Relaxed structures from a DFT study of these cases:
- the Cu-O pair (Cu on Al's site and interstitial O) in Al (Fm-3m); 108-site supercell
- Cu on Al's site in Al (Fm-3m); 108-site supercell
- interstitial O in Al (Fm-3m); 108-site supercell

They can include metastable forms, forms that only their symmetry keeps from distorting, and reference structures, such as a clean host or a free molecule. Many lattices were held, and may come from another functional. Learned potentials proposed many of the starting structures, and made any amorphous part.

A supercell with Cu in place of Al and interstitial O (107 Al, 1 Cu and 1 O atoms), relaxed in r2SCAN:
109
Lattice="0 0 11.9621 11.9621 0 0 0 11.9621 0" pbc="T T T"
Al 3.955 -0.001 0.001
Al 9.976 2.002 -0.001
Al 3.993 3.988 0
Al 7.974 7.942 0.001
Al 0.001 7.981 0
O 6.941 10.928 1.034
Al 1.983 0.003 1.996
Al 9.972 0.002 1.963
Al 0.001 1.993 1.985
Al 3.971 2.012 1.994
Al 7.977 1.997 1.963
Al 1.984 3.996 2
Al 5.984 3.99 1.991
Al 9.968 3.989 1.985
Al 0.009 5.971 2
Al 3.983 5.972 1.993
Al 7.978 5.971 1.996
Al 5.979 7.935 1.996
Al 1.985 7.971 1.993
Al 9.987 7.958 1.994
Al 0.002 9.972 1.991
Al 3.947 9.966 1.996
Al 5.918 0.076 2.057
Al 8.051 9.905 2.057
Al 0.001 0 3.981
Al 3.974 0.001 4.001
Al 7.974 -0.001 4.02
Al 1.982 2.006 3.997
Al 5.981 2.012 4.004
Al 9.968 1.994 3.981
Al 0 3.987 3.984
Al 3.979 3.998 3.996
Al 7.975 3.988 3.981
Al 1.992 5.979 3.988
Al 5.981 5.972 3.991
Al 9.98 5.97 3.997
Al 0.011 7.966 3.996
Al 3.98 7.967 3.995
Al 7.976 7.961 4.001
Al 1.985 9.969 3.991
Al 5.979 9.966 4.027
Al 9.987 9.968 4.004
Al 1.985 0.006 5.99
Al 5.979 0.003 5.991
Al 9.976 0.002 5.98
Al 0.001 1.998 5.979
Al 3.978 2.006 5.992
Al 7.977 2.001 5.98
Al 1.988 3.995 5.987
Al 5.975 3.996 5.991
Al 9.973 3.989 5.979
Al 0.008 5.975 5.987
Al 3.986 5.979 5.983
Al 7.981 5.973 5.99
Al 1.992 7.974 5.983
Al 5.981 7.971 5.99
Al 9.98 7.965 5.992
Al 0.009 9.962 5.991
Al 3.983 9.969 5.99
Al 7.978 9.966 5.991
Al 7.978 0.003 7.949
Al 0.012 0.006 7.963
Al 3.993 0 7.974
Al 1.996 1.998 7.974
Al 5.99 1.993 7.974
Al 9.975 2 7.967
Al 0.005 3.992 7.97
Al 3.991 3.987 7.975
Al 7.981 3.999 7.963
Al 1.988 5.975 7.967
Al 5.975 5.971 7.966
Al 9.973 5.983 7.974
Al 0 7.979 7.975
Al 3.979 7.966 7.964
Al 7.975 7.981 7.974
Al 1.984 9.962 7.966
Al 5.984 9.972 7.972
Al 9.968 9.977 7.974
Al 1.995 0.002 9.961
Al 6.012 0.002 9.965
Al 9.976 0.001 9.96
Al 0.008 2 9.962
Al 3.993 1.994 9.969
Al 7.976 2.002 9.96
Al 1.996 3.989 9.964
Al 5.99 3.989 9.969
Al 9.975 3.996 9.962
Al 0.001 5.983 9.964
Al 3.978 5.97 9.957
Al 7.977 5.982 9.961
Al 1.982 7.965 9.957
Al 5.981 7.958 9.95
Al 9.968 7.981 9.969
Al 0.001 9.977 9.969
Al 3.971 9.968 9.95
Al 7.977 9.999 9.965
Cu 8.191 0.216 11.746
Al 5.918 9.905 11.886
Al 0.026 0.003 11.959
Al 1.995 2.001 11.96
Al 6.012 1.997 11.96
Al 0.012 3.999 11.956
Al 7.978 4.013 11.959
Al 1.985 5.973 11.956
Al 5.979 5.971 11.959
Al 9.976 5.982 11.96
Al 3.974 7.961 11.961
Al 1.983 9.966 11.959
Al 9.972 9.999 11.96

A supercell with Cu in place of Al and interstitial O (107 Al, 1 Cu and 1 O atoms), relaxed in r2SCAN:
109
Lattice="0 0 11.9621 11.9621 0 0 0 11.9621 0" pbc="T T T"
Al 3.971 0.001 0.006
Cu 7.976 0.002 0.033
Al 1.998 1.993 0.005
Al 5.983 1.965 0.027
Al 9.943 1.968 0.038
Al 0 3.988 0.002
Al 3.978 3.997 0.013
Al 7.968 4.019 0.024
Al 1.994 5.982 0.001
Al 5.968 5.991 0.012
Al 9.968 5.986 0.005
Al 0.009 7.965 0.013
Al 3.99 7.978 0.002
Al 7.975 7.959 0.006
Al 2.004 9.955 0.012
Al 6.01 9.997 0.002
Al 9.94 9.97 0.027
Al 0.032 11.956 0.024
Al 6.01 -0.001 1.973
Al 3.984 1.995 2.002
Al 7.97 1.965 1.975
Al 11.958 1.988 1.996
Al 1.994 3.989 1.996
Al 5.971 3.993 2.003
Al 9.962 3.983 1.996
Al 0.002 5.981 1.996
Al 3.982 5.987 2.001
Al 7.969 5.991 2.006
Al 2 7.969 2.001
Al 5.982 7.981 1.99
Al 9.97 7.971 2.002
Al 0.006 9.959 2.003
Al 3.994 9.97 1.99
Al 7.974 9.997 1.973
Al 2.003 11.956 2.006
Al 9.939 11.958 1.975
Al 11.96 0.002 3.978
Al 2.005 2.002 3.977
Al 5.982 1.987 3.975
Al 9.966 1.991 3.968
Al 0.01 3.997 3.971
Al 3.99 3.987 3.986
Al 7.976 3.985 3.978
Al 2 5.987 3.984
Al 5.978 5.981 3.987
Al 9.977 5.992 3.977
Al 0 7.977 3.986
Al 3.983 7.97 3.979
Al 7.969 7.969 3.974
Al 1.994 9.965 3.987
Al 5.974 9.961 3.967
Al 9.962 9.969 3.975
Al 3.982 11.956 3.974
Al 7.974 11.961 3.987
Al 1.999 0.002 5.977
Al 9.969 0.002 5.955
Al 0.024 2.002 5.955
Al 3.983 1.995 5.976
Al 7.977 1.994 5.955
Al 2.006 4.001 5.968
Al 5.978 3.988 5.977
Al 9.976 4.011 5.955
Al 0.013 5.994 5.968
Al 3.988 5.981 5.978
Al 7.976 5.986 5.977
Al 1.994 7.975 5.978
Al 5.966 7.961 5.967
Al 9.97 7.97 5.976
Al 7.968 9.943 5.958
Al 0.001 9.965 5.977
Al 3.974 9.954 5.967
Al 5.956 11.955 5.958
Al 10.05 2.075 7.892
Al 7.896 11.883 7.889
Al 0.023 0.003 7.98
Al 2.006 1.998 7.972
Al 5.957 1.988 7.984
Al 0.024 4.012 7.968
Al 3.985 3.99 7.977
Al 7.977 4.011 7.98
Al 2.005 5.992 7.969
Al 5.977 5.985 7.977
Al 9.973 5.993 7.972
Al 0.002 7.972 7.977
Al 3.979 7.966 7.971
Al 7.973 7.967 7.976
Al 5.962 9.949 7.975
Al 9.962 9.944 7.984
Al 1.997 9.964 7.977
Al 3.979 11.961 7.976
O 8.972 0.997 8.977
Al 2.005 -0.001 9.968
Al 5.978 0 9.997
Al 0.023 1.99 9.971
Al 3.982 1.991 9.974
Al 2.001 3.993 9.964
Al 5.966 3.998 9.976
Al 9.965 4.011 9.971
Al 0.005 5.988 9.964
Al 3.978 5.991 9.97
Al 7.974 5.992 9.968
Al 2.004 7.965 9.97
Al 5.982 7.977 9.97
Al 9.966 7.97 9.974
Al 0.011 9.954 9.976
Al 3.99 9.969 9.97
Al 7.975 9.965 9.997
Al 7.898 2.041 10.092
Al 10.016 11.885 10.092

A supercell with Cu in place of Al and interstitial O (107 Al, 1 Cu and 1 O atoms), relaxed in r2SCAN:
109
Lattice="0 0 11.9621 11.9621 0 0 0 11.9621 0" pbc="T T T"
Al 1.994 1.997 0.003
Al 6.014 1.991 0.02
Al 9.957 1.979 0.012
Al -0.001 3.985 0.002
Al 3.993 3.989 0.005
Al 7.987 4.012 0.013
Al 1.982 5.968 0.013
Al 5.979 5.977 0.005
Al 9.971 5.982 0.003
Al 3.986 7.954 0.023
Al 7.977 7.963 0.002
Al 11.947 7.966 0.013
Al 1.974 9.961 0.023
Al 6.01 9.993 0.027
Al 9.947 10.005 0.005
Al 0.008 11.961 0.004
Al 3.986 11.961 0.027
Cu 8.031 0.028 0.056
Al 1.992 -0.001 2
Al 6.013 0.004 1.978
Al 9.952 0.007 1.977
Al 3.998 1.995 1.995
Al 7.987 1.979 1.982
Al 11.957 1.991 1.99
Al 1.992 3.988 1.997
Al 5.991 3.991 2.001
Al 9.973 3.989 1.998
Al 3.981 5.971 2.008
Al 7.978 5.982 1.996
Al 11.957 5.975 2.002
Al 1.981 7.962 2.01
Al 5.982 7.976 1.998
Al 9.965 7.983 1.99
Al 3.995 9.969 2.002
Al 7.979 10.005 1.972
Al 11.945 9.968 2
Al 3.99 0.001 3.971
Al 11.947 0.007 3.973
Al 1.98 2.01 3.975
Al 5.984 1.994 3.975
Al 9.965 1.991 3.982
Al 3.984 3.996 3.974
Al 7.977 3.985 3.986
Al 11.955 3.992 3.98
Al 1.989 5.981 3.989
Al 5.984 5.97 3.978
Al 9.977 5.975 3.982
Al 3.99 7.971 3.98
Al 7.988 7.966 3.973
Al 11.959 7.976 3.985
Al 1.989 9.967 3.981
Al 5.986 9.972 3.968
Al 9.974 9.968 3.971
Al 7.979 11.961 3.995
Al 3.989 9.971 5.95
Al 1.968 0.006 5.956
Al 5.979 -0.001 5.952
Al 9.975 -0.001 5.98
Al 3.981 2.021 5.955
Al 7.978 1.997 5.982
Al 11.949 2.01 5.968
Al 1.979 4.002 5.967
Al 5.977 3.995 5.976
Al 9.972 3.988 5.98
Al 0.002 5.981 5.976
Al 3.989 5.975 5.976
Al 7.988 5.968 5.969
Al 1.99 7.971 5.978
Al 5.985 7.951 5.956
Al 9.984 7.962 5.969
Al 7.998 9.961 5.961
Al 11.956 9.967 5.976
Al 3.903 0.086 7.89
Al 6.062 9.89 7.899
Al 11.946 0.001 7.978
Al 1.968 2.021 7.968
Al 5.984 2.019 7.985
Al 9.969 1.995 7.985
Al 3.987 3.999 7.974
Al 7.98 3.989 7.981
Al 11.949 3.996 7.971
Al 1.988 5.975 7.977
Al 5.98 5.967 7.972
Al 9.983 5.971 7.969
Al 3.99 7.947 7.978
Al 7.998 7.954 7.974
Al 11.954 7.971 7.977
Al 1.962 9.971 7.976
Al 9.976 9.969 7.982
Al 8.001 11.961 7.973
O 4.983 10.979 8.97
Al 1.964 -0.001 9.967
Al 9.953 0.004 10
Al 3.998 2.019 9.972
Al 7.994 1.991 10.001
Al 11.95 1.994 9.972
Al 1.989 3.995 9.965
Al 5.986 3.995 9.973
Al 9.976 3.991 9.978
Al 3.985 5.967 9.967
Al 7.98 5.977 9.966
Al 11.952 5.97 9.972
Al 5.981 7.948 9.968
Al 1.968 7.951 9.973
Al 9.972 7.976 9.969
Al 3.912 9.89 10.049
Al 8.002 9.993 9.997
Al 11.943 9.972 9.974
Al 6.1 0.046 10.088
